Relaxed structures from a DFT study of the ligand transfer F* + BCl3 → Cl* + BFCl2, which hands Cl to a top Zn atom (originally bonded to 5 F) on ZnF2(110)

They can include metastable forms and reference structures, such as a clean host or a free molecule. Learned potentials proposed many of the starting structures, and made any amorphous part.

A slab (BCl3F96Zn48), relaxed in r2SCAN+rVV10 with the first 40 atoms held:
148
Lattice="13.2354 0 0 6.6177 12.4841 0 0 0 25" pbc="T T F"
F 0.038 0 6
F 6.654 0 6
F 6.655 3.121 6
F 13.273 3.121 6
F 6.655 6.242 6
F 13.272 6.242 6
F 6.656 9.364 6
F 13.272 9.363 6
F 4.474 1.561 6.997
F 11.092 1.561 6.997
F 4.474 4.682 6.997
F 11.091 4.682 6.997
F 4.474 7.803 6.997
F 11.091 7.803 6.997
F 11.091 10.924 6.997
F 17.709 10.924 6.997
Zn 6.56 1.561 7.133
Zn 13.178 1.561 7.133
Zn 6.56 4.682 7.133
Zn 13.178 4.682 7.133
Zn 6.56 7.803 7.133
Zn 13.178 7.803 7.133
Zn 6.56 10.924 7.133
Zn 13.178 10.924 7.133
F 2.024 1.561 7.246
F 8.642 1.561 7.245
F 8.642 4.682 7.246
F 15.259 4.682 7.246
F 8.642 7.803 7.246
F 15.259 7.803 7.245
F 8.642 10.924 7.246
F 15.259 10.924 7.246
Zn 3.267 0 7.311
Zn 9.885 0 7.311
Zn 3.267 3.121 7.311
Zn 9.884 3.121 7.311
Zn 9.884 6.242 7.311
Zn 16.502 6.242 7.311
Zn 9.884 9.363 7.311
Zn 16.502 9.363 7.311
F 6.456 -0.001 8.551
F 13.073 0.002 8.551
F 6.462 3.126 8.558
F 13.082 3.134 8.551
F 6.46 6.242 8.56
F 13.083 6.243 8.564
F 6.461 9.359 8.557
F 13.082 9.351 8.552
F 3.41 0.004 9.259
F 3.38 3.128 9.269
F 10.036 3.158 9.268
F 3.381 6.242 9.269
F 10.03 6.242 9.29
F 10.036 9.327 9.268
F 16.615 9.358 9.269
F 16.645 12.481 9.259
F 1.326 1.547 10.407
F 7.937 1.564 10.418
F 7.936 10.92 10.417
F 14.562 10.938 10.409
Zn 9.926 1.565 10.53
Zn 13.236 3.106 10.523
F 7.941 4.692 10.466
F 14.545 4.705 10.492
F 7.941 7.793 10.464
F 14.545 7.781 10.491
Zn 13.236 9.379 10.524
Zn 9.926 10.92 10.53
Zn 6.616 0.011 10.55
Zn 3.308 1.563 10.567
Zn 6.622 3.127 10.557
Zn 3.307 4.683 10.565
Zn 9.929 4.706 10.63
Zn 6.611 6.242 10.56
Zn 13.224 6.243 10.568
Zn 9.928 7.779 10.628
Zn 16.542 7.802 10.565
Zn 6.622 9.358 10.556
Zn 16.544 10.923 10.568
Zn 6.616 12.475 10.55
F 5.291 1.568 10.664
F 11.917 1.551 10.652
F 5.288 4.678 10.66
F 11.935 4.692 10.724
F 5.288 7.806 10.66
F 11.934 7.793 10.724
F 11.916 10.934 10.652
F 18.527 10.916 10.665
F 9.835 0.005 11.845
F 9.834 3.089 11.834
F 9.833 9.395 11.833
F 9.831 12.481 11.843
F 3.202 3.13 11.866
F 16.458 6.243 11.867
F 16.438 9.356 11.867
F 9.869 6.243 11.952
F 6.774 0.023 12.55
F 13.441 3.042 12.498
F 13.441 9.441 12.499
F 6.772 12.462 12.549
F 6.742 3.119 12.553
F 6.688 6.242 12.558
F 6.744 9.364 12.552
F 13.394 6.243 12.704
F 11.283 4.608 13.735
F 11.283 7.876 13.739
Zn 3.368 0.004 13.798
Zn 3.328 3.125 13.824
Zn 9.974 3.106 13.794
Zn 3.367 6.243 13.818
Zn 9.975 9.379 13.793
Zn 16.565 9.361 13.824
Zn 16.604 12.482 13.801
F 4.593 1.573 13.867
F 11.228 1.552 13.883
Zn 13.287 4.573 13.852
F 4.563 4.672 13.931
F 4.563 7.814 13.932
Zn 13.287 7.911 13.853
F 11.228 10.935 13.868
F 17.829 10.912 13.869
Zn 13.303 1.495 13.974
Zn 6.678 1.589 13.992
F 8.756 4.632 13.999
Zn 6.691 4.685 13.984
Zn 10.015 6.242 13.998
Zn 6.691 7.799 13.984
F 8.756 7.853 14.001
Zn 6.679 10.894 13.989
Zn 13.303 10.988 13.973
F 8.766 1.546 14.11
F 2.149 1.554 14.122
F 15.323 4.718 14.123
F 15.324 7.766 14.123
F 8.767 10.94 14.109
F 15.385 10.932 14.121
F 6.581 0.035 15.129
F 6.579 3.139 15.127
F 13.265 3.091 15.05
F 6.621 6.242 15.116
F 6.579 9.346 15.126
F 13.262 9.393 15.051
F 19.821 12.446 15.127
F 12.947 6.239 15.337
Cl 10.373 6.235 16.289
B 12.328 6.237 16.672
Cl 12.72 4.719 17.53
Cl 12.718 7.753 17.532

A slab (BCl3F96Zn48), relaxed in r2SCAN+rVV10 with the first 40 atoms held:
148
Lattice="13.2354 0 0 6.6177 12.4841 0 0 0 25" pbc="T T F"
F 0.038 0 6
F 6.654 0 6
F 6.655 3.121 6
F 13.273 3.121 6
F 6.655 6.242 6
F 13.272 6.242 6
F 6.656 9.364 6
F 13.272 9.363 6
F 4.474 1.561 6.997
F 11.092 1.561 6.997
F 4.474 4.682 6.997
F 11.091 4.682 6.997
F 4.474 7.803 6.997
F 11.091 7.803 6.997
F 11.091 10.924 6.997
F 17.709 10.924 6.997
Zn 6.56 1.561 7.133
Zn 13.178 1.561 7.133
Zn 6.56 4.682 7.133
Zn 13.178 4.682 7.133
Zn 6.56 7.803 7.133
Zn 13.178 7.803 7.133
Zn 6.56 10.924 7.133
Zn 13.178 10.924 7.133
F 2.024 1.561 7.246
F 8.642 1.561 7.245
F 8.642 4.682 7.246
F 15.259 4.682 7.246
F 8.642 7.803 7.246
F 15.259 7.803 7.245
F 8.642 10.924 7.246
F 15.259 10.924 7.246
Zn 3.267 0 7.311
Zn 9.885 0 7.311
Zn 3.267 3.121 7.311
Zn 9.884 3.121 7.311
Zn 9.884 6.242 7.311
Zn 16.502 6.242 7.311
Zn 9.884 9.363 7.311
Zn 16.502 9.363 7.311
F 13.08 3.123 8.548
F 13.078 12.464 8.547
F 6.461 3.119 8.554
F 6.46 6.246 8.558
F 13.088 6.26 8.552
F 6.46 9.362 8.556
F 13.091 9.37 8.564
F 19.688 12.482 8.55
F 3.402 3.128 9.258
F 10.016 3.141 9.264
F 3.366 6.252 9.271
F 10.025 6.274 9.288
F 10.037 9.338 9.286
F 16.59 9.366 9.271
F 10.053 12.453 9.26
F 16.599 12.473 9.268
F 1.321 1.548 10.411
F 7.937 1.572 10.393
F 7.932 4.691 10.444
F 14.562 4.666 10.41
F 7.931 10.925 10.44
Zn 6.612 0.026 10.508
Zn 3.308 1.563 10.526
Zn 9.922 1.565 10.545
Zn 13.235 3.107 10.547
Zn 13.225 6.221 10.52
F 7.937 7.805 10.482
F 14.536 7.832 10.52
F 14.532 10.901 10.537
Zn 19.846 12.479 10.548
F 5.299 1.577 10.641
F 11.904 1.554 10.648
Zn 6.622 3.136 10.565
Zn 3.306 4.686 10.569
Zn 9.923 4.702 10.59
F 11.918 4.661 10.647
Zn 6.612 6.248 10.56
F 5.28 7.804 10.642
Zn 16.537 7.804 10.567
Zn 6.614 9.363 10.553
Zn 13.216 9.36 10.559
Zn 9.924 10.901 10.577
Zn 16.537 10.923 10.568
F 18.515 10.926 10.644
F 5.286 4.683 10.656
Zn 9.923 7.791 10.686
F 11.937 7.819 10.72
F 11.945 10.914 10.75
F 3.246 0.027 11.813
F 3.232 3.115 11.845
F 9.807 3.096 11.84
F 9.86 6.196 11.923
F 16.445 6.252 11.872
F 9.829 9.402 11.896
F 16.461 9.364 11.869
F 16.434 12.481 11.863
F 0.094 -0.001 12.543
F 6.819 0.141 12.495
F 13.415 3.064 12.541
F 13.438 6.14 12.489
F 6.651 9.373 12.546
F 6.765 3.135 12.572
F 6.682 6.233 12.555
F 13.406 9.371 12.783
F 11.285 7.84 13.551
Zn 13.29 11.083 13.745
Zn 3.377 0.014 13.767
Zn 3.391 3.119 13.799
Zn 9.988 3.115 13.79
F 11.272 4.619 13.78
Zn 3.322 6.237 13.831
Zn 13.251 7.64 13.833
Zn 16.583 9.353 13.818
F 11.292 10.969 13.763
Zn 16.577 12.48 13.818
F 11.213 1.544 13.871
F 4.632 1.56 13.893
F 4.605 4.692 13.905
F 8.724 7.778 13.872
Zn 9.948 9.366 13.917
F 17.78 10.922 13.949
F 8.736 11.01 13.928
Zn 13.306 1.514 13.986
Zn 6.696 1.621 14.032
Zn 13.308 4.577 13.966
Zn 6.704 4.707 14.001
Zn 10.036 6.254 13.98
F 4.549 7.784 13.964
Zn 6.687 7.797 13.977
Zn 6.673 10.912 13.965
F 2.166 1.567 14.093
F 8.782 4.644 14.109
F 15.394 4.652 14.091
F 15.302 7.844 14.117
F 15.303 10.893 14.118
F 8.764 1.546 14.15
F 13.377 6.172 15.048
F 13.224 3.055 15.137
F 6.622 6.257 15.136
F 6.626 9.361 15.105
F 13.231 12.446 15.073
F 19.821 12.45 15.124
F 6.591 3.156 15.163
F 12.478 8.594 15.738
Cl 10.653 6.561 16.268
Cl 10.044 9.554 16.261
B 11.441 8.294 16.621
Cl 11.938 8.358 18.33

A slab (BCl3F96Zn48), relaxed in r2SCAN+rVV10 with the first 40 atoms held:
148
Lattice="13.2354 0 0 6.6177 12.4841 0 0 0 25" pbc="T T F"
F 0.038 0 6
F 6.654 0 6
F 6.655 3.121 6
F 13.273 3.121 6
F 6.655 6.242 6
F 13.272 6.242 6
F 6.656 9.364 6
F 13.272 9.363 6
F 4.474 1.561 6.997
F 11.092 1.561 6.997
F 4.474 4.682 6.997
F 11.091 4.682 6.997
F 4.474 7.803 6.997
F 11.091 7.803 6.997
F 11.091 10.924 6.997
F 17.709 10.924 6.997
Zn 6.56 1.561 7.133
Zn 13.178 1.561 7.133
Zn 6.56 4.682 7.133
Zn 13.178 4.682 7.133
Zn 6.56 7.803 7.133
Zn 13.178 7.803 7.133
Zn 6.56 10.924 7.133
Zn 13.178 10.924 7.133
F 2.024 1.561 7.246
F 8.642 1.561 7.245
F 8.642 4.682 7.246
F 15.259 4.682 7.246
F 8.642 7.803 7.246
F 15.259 7.803 7.245
F 8.642 10.924 7.246
F 15.259 10.924 7.246
Zn 3.267 0 7.311
Zn 9.885 0 7.311
Zn 3.267 3.121 7.311
Zn 9.884 3.121 7.311
Zn 9.884 6.242 7.311
Zn 16.502 6.242 7.311
Zn 9.884 9.363 7.311
Zn 16.502 9.363 7.311
F 6.456 -0.001 8.551
F 13.073 0.001 8.551
F 6.462 3.126 8.558
F 13.082 3.134 8.551
F 6.46 6.242 8.56
F 13.083 6.243 8.564
F 6.461 9.36 8.557
F 13.082 9.351 8.552
F 3.41 0.004 9.259
F 3.379 3.128 9.269
F 10.036 3.158 9.268
F 3.381 6.243 9.269
F 10.03 6.241 9.29
F 10.036 9.328 9.268
F 16.614 9.358 9.269
F 16.645 12.481 9.26
F 1.326 1.547 10.407
F 7.937 1.564 10.418
F 7.936 10.92 10.417
F 14.562 10.938 10.409
Zn 9.926 1.565 10.531
Zn 13.236 3.106 10.523
F 7.941 4.692 10.466
F 14.545 4.705 10.492
F 7.941 7.793 10.463
F 14.545 7.781 10.491
Zn 13.235 9.379 10.524
Zn 9.926 10.92 10.53
Zn 6.616 12.474 10.55
Zn 6.616 0.011 10.551
Zn 3.308 1.563 10.567
Zn 6.622 3.127 10.557
Zn 3.307 4.683 10.565
Zn 9.928 4.706 10.631
Zn 6.611 6.242 10.56
Zn 13.224 6.243 10.567
Zn 9.928 7.779 10.627
Zn 16.542 7.802 10.565
Zn 6.622 9.358 10.556
Zn 16.543 10.923 10.568
F 5.291 1.568 10.664
F 11.917 1.551 10.652
F 5.288 4.679 10.66
F 11.935 4.692 10.724
F 5.287 7.806 10.66
F 11.934 7.793 10.724
F 11.916 10.934 10.652
F 18.527 10.916 10.665
F 9.835 0.005 11.845
F 9.835 3.088 11.835
F 9.834 9.395 11.834
F 9.831 12.481 11.844
F 3.203 3.13 11.866
F 16.458 6.243 11.867
F 16.438 9.356 11.867
F 9.869 6.244 11.951
F 13.442 3.042 12.498
F 13.439 9.44 12.499
F 6.772 12.462 12.549
F 6.773 0.023 12.55
F 6.74 3.118 12.553
F 6.687 6.243 12.558
F 6.744 9.364 12.552
F 13.394 6.244 12.704
F 11.283 4.609 13.73
F 11.282 7.876 13.744
Zn 3.368 0.004 13.799
Zn 3.328 3.125 13.824
Zn 9.976 3.107 13.796
Zn 3.366 6.243 13.818
Zn 9.974 9.379 13.793
Zn 16.564 9.361 13.824
Zn 16.604 12.483 13.801
F 4.593 1.573 13.868
F 11.228 1.551 13.884
Zn 13.287 4.573 13.85
F 4.562 4.672 13.932
F 4.563 7.814 13.931
Zn 13.287 7.911 13.854
F 11.228 10.935 13.869
F 17.829 10.913 13.869
Zn 13.303 1.495 13.974
Zn 6.678 1.589 13.993
F 8.755 4.631 13.995
Zn 6.69 4.685 13.983
Zn 10.013 6.242 13.997
Zn 6.69 7.799 13.984
F 8.756 7.854 14.001
Zn 6.678 10.894 13.989
Zn 13.302 10.989 13.973
F 8.766 1.546 14.111
F 2.149 1.555 14.122
F 15.322 4.718 14.123
F 15.323 7.766 14.123
F 8.767 10.939 14.109
F 15.384 10.932 14.12
F 13.262 3.091 15.05
F 6.58 0.035 15.13
F 6.582 3.139 15.128
F 6.621 6.242 15.116
F 6.575 9.346 15.125
F 13.264 9.394 15.052
F 19.823 12.445 15.127
F 12.943 6.238 15.337
Cl 10.368 6.217 16.287
B 12.323 6.234 16.671
Cl 12.723 4.721 17.532
Cl 12.701 7.755 17.528

A slab (ClF95Zn48), relaxed in r2SCAN+rVV10 with the first 40 atoms held:
144
Lattice="13.2354 0 0 6.6177 12.4841 0 0 0 25" pbc="T T F"
F 0.038 0 6
F 6.654 0 6
F 6.655 3.121 6
F 13.273 3.121 6
F 6.655 6.242 6
F 13.272 6.242 6
F 6.656 9.364 6
F 13.272 9.363 6
F 4.474 1.561 6.997
F 11.092 1.561 6.997
F 4.474 4.682 6.997
F 11.091 4.682 6.997
F 4.474 7.803 6.997
F 11.091 7.803 6.997
F 11.091 10.924 6.997
F 17.709 10.924 6.997
Zn 6.56 1.561 7.133
Zn 13.178 1.561 7.133
Zn 6.56 4.682 7.133
Zn 13.178 4.682 7.133
Zn 6.56 7.803 7.133
Zn 13.178 7.803 7.133
Zn 6.56 10.924 7.133
Zn 13.178 10.924 7.133
F 2.024 1.561 7.246
F 8.642 1.561 7.245
F 8.642 4.682 7.246
F 15.259 4.682 7.246
F 8.642 7.803 7.246
F 15.259 7.803 7.245
F 8.642 10.924 7.246
F 15.259 10.924 7.246
Zn 3.267 0 7.311
Zn 9.885 0 7.311
Zn 3.267 3.121 7.311
Zn 9.884 3.121 7.311
Zn 9.884 6.242 7.311
Zn 16.502 6.242 7.311
Zn 9.884 9.363 7.311
Zn 16.502 9.363 7.311
F 13.056 0.005 8.555
F 6.456 3.123 8.56
F 13.089 3.125 8.557
F 6.446 6.242 8.559
F 13.091 6.242 8.558
F 6.456 9.362 8.56
F 13.089 9.36 8.557
F 13.056 12.479 8.555
F 3.431 0.014 9.26
F 3.404 3.129 9.268
F 10.046 3.14 9.262
F 3.411 6.242 9.268
F 10.039 6.242 9.279
F 10.046 9.345 9.262
F 16.64 9.355 9.268
F 16.666 12.47 9.26
F 1.329 1.549 10.408
F 7.929 1.543 10.39
F 7.946 4.695 10.424
F 7.946 7.79 10.425
F 7.928 10.942 10.39
F 14.565 10.936 10.408
Zn 9.922 1.551 10.524
Zn 13.252 3.113 10.544
F 14.566 4.697 10.46
F 14.566 7.788 10.46
Zn 13.252 9.371 10.544
Zn 9.922 10.934 10.524
Zn 6.607 0 10.552
Zn 13.225 0 10.553
Zn 3.314 1.572 10.565
Zn 6.643 3.126 10.56
Zn 3.324 4.686 10.563
Zn 9.94 4.693 10.605
Zn 6.628 6.242 10.561
Zn 13.243 6.242 10.558
Zn 9.94 7.792 10.605
Zn 16.559 7.798 10.563
Zn 6.643 9.359 10.56
Zn 16.55 10.912 10.565
F 5.301 1.578 10.698
F 11.914 1.567 10.691
F 5.308 4.681 10.695
F 11.94 4.683 10.681
F 5.308 7.804 10.695
F 11.94 7.802 10.681
F 11.914 10.918 10.691
F 18.536 10.906 10.699
F 3.209 0.01 11.843
F 9.703 3.074 11.803
F 9.704 9.411 11.803
F 16.444 12.475 11.843
F 3.208 3.135 11.865
F 9.835 6.242 11.904
F 16.471 6.242 11.87
F 16.443 9.349 11.865
F 13.509 3.063 12.531
F 13.509 9.422 12.531
F 6.781 0.018 12.554
F 6.826 3.149 12.567
F 6.786 6.242 12.577
F 13.439 6.242 12.629
F 6.826 9.335 12.568
F 6.78 12.467 12.554
F 11.274 4.486 13.417
F 11.274 7.999 13.418
Zn 3.39 0.024 13.794
F 11.218 1.548 13.836
Zn 3.316 3.147 13.819
Zn 9.915 3.091 13.751
Zn 3.395 6.242 13.819
Zn 16.551 9.338 13.818
Zn 9.915 9.393 13.751
F 11.218 10.935 13.836
Zn 16.624 12.46 13.793
F 4.606 1.604 13.866
Zn 13.253 4.615 13.899
F 4.591 4.667 13.935
Zn 10.29 6.242 13.883
F 4.591 7.818 13.934
Zn 13.252 7.869 13.9
F 17.842 10.88 13.866
Zn 13.297 1.528 13.974
Zn 6.683 1.579 13.984
Zn 6.771 4.699 13.999
Zn 6.771 7.785 14
Zn 6.683 10.906 13.985
Zn 13.297 10.956 13.974
F 8.767 1.517 14.121
F 8.767 10.968 14.12
F 2.157 1.563 14.151
F 8.909 4.734 14.202
F 15.329 4.73 14.152
F 8.909 7.75 14.202
F 15.329 7.754 14.151
F 15.392 10.921 14.151
F 6.55 0.019 15.118
F 6.679 3.14 15.121
F 13.205 3.106 15.094
F 6.605 6.242 15.135
F 6.679 9.344 15.122
F 13.207 9.378 15.094
F 19.786 12.466 15.119
Cl 12.302 6.242 15.44
